Relaxed surfaces of RhCuAl2 (Cmme)

Miller indices refer to the conventional cell with roughly a = 5.1 Å, b = 8.1 Å, c = 5.1 Å. A slab's termination, or an adsorbate's site, needn't be the most stable one. Unless it was free, the lattice is the bulk crystal's, which may come from another functional.

A (010) slab (8 Al, 4 Cu and 4 Rh atoms), relaxed in RPBE with the first 8 atoms held:
16
Lattice="5.1601 0 0 0 5.227 0 0 0 20.4924" pbc="T T F"
Al 0 0.981 5.888
Al 2.58 4.246 5.888
Rh 2.58 1.661 6.061
Rh 0 3.566 6.061
Cu 1.29 0 7.971
Cu 3.87 0 7.971
Al 1.29 2.614 7.971
Al 3.87 2.614 7.971
Al 2.58 0.913 10.02
Rh 0 1.699 10.016
Rh 2.58 3.528 10.016
Al 0 4.314 10.02
Cu 1.29 0 12.047
Cu 3.87 0 12.047
Al 1.29 2.614 12.123
Al 3.87 2.614 12.123

A (010) slab with H added as an adsorbate (8 Al, 4 Cu, 1 H and 4 Rh atoms), relaxed in RPBE with the first 8 atoms held:
17
Lattice="5.1601 0 0 0 5.227 0 0 0 20.4924" pbc="T T F"
Cu 1.29 0 5.943
Cu 3.87 0 5.943
Al 1.29 2.614 5.867
Al 3.87 2.614 5.867
Al 2.58 0.912 7.971
Rh 0 1.684 7.971
Rh 2.58 3.543 7.971
Al 0 4.315 7.971
Cu 1.287 0.001 10.013
Cu 3.865 0 10.043
Al 3.872 2.613 9.966
Al 1.292 2.617 10.053
Rh 2.699 1.691 11.966
Rh 5.036 3.549 11.964
Al 0.114 0.932 12.118
Al 2.456 4.306 12.123
H 3.748 2.739 13.02

A (010) slab with H added as an adsorbate (8 Al, 4 Cu, 1 H and 4 Rh atoms), relaxed in RPBE with the first 8 atoms held:
17
Lattice="5.1601 0 0 0 5.227 0 0 0 20.4924" pbc="T T F"
Cu 1.29 0 5.943
Cu 3.87 0 5.943
Al 1.29 2.614 5.867
Al 3.87 2.614 5.867
Al 2.58 0.912 7.971
Rh 0 1.684 7.971
Rh 2.58 3.543 7.971
Al 0 4.315 7.971
Al 1.288 2.617 10.008
Al 3.873 2.617 10.008
Cu 1.282 5.225 10.034
Cu 3.878 5.225 10.034
Rh 2.58 1.679 11.91
Rh 0 3.549 12.003
Al 0 0.957 12.14
Al 2.58 4.292 12.127
H 0 2.732 13.426

A (010) slab with H added as an adsorbate (8 Al, 4 Cu, 1 H and 4 Rh atoms), relaxed in RPBE with the first 8 atoms held:
17
Lattice="5.1601 0 0 0 5.227 0 0 0 20.4924" pbc="T T F"
Cu 1.29 0 5.943
Cu 3.87 0 5.943
Al 1.29 2.614 5.867
Al 3.87 2.614 5.867
Al 2.58 0.912 7.971
Rh 0 1.684 7.971
Rh 2.58 3.543 7.971
Al 0 4.315 7.971
Cu 1.288 0.012 10.03
Cu 3.872 0.012 10.03
Al 1.279 2.609 10.02
Al 3.882 2.609 10.02
Rh 2.58 1.692 11.928
Rh 0 3.642 11.958
Al 2.58 4.253 12.089
Al 0 0.993 12.184
H 0 4.623 13.389
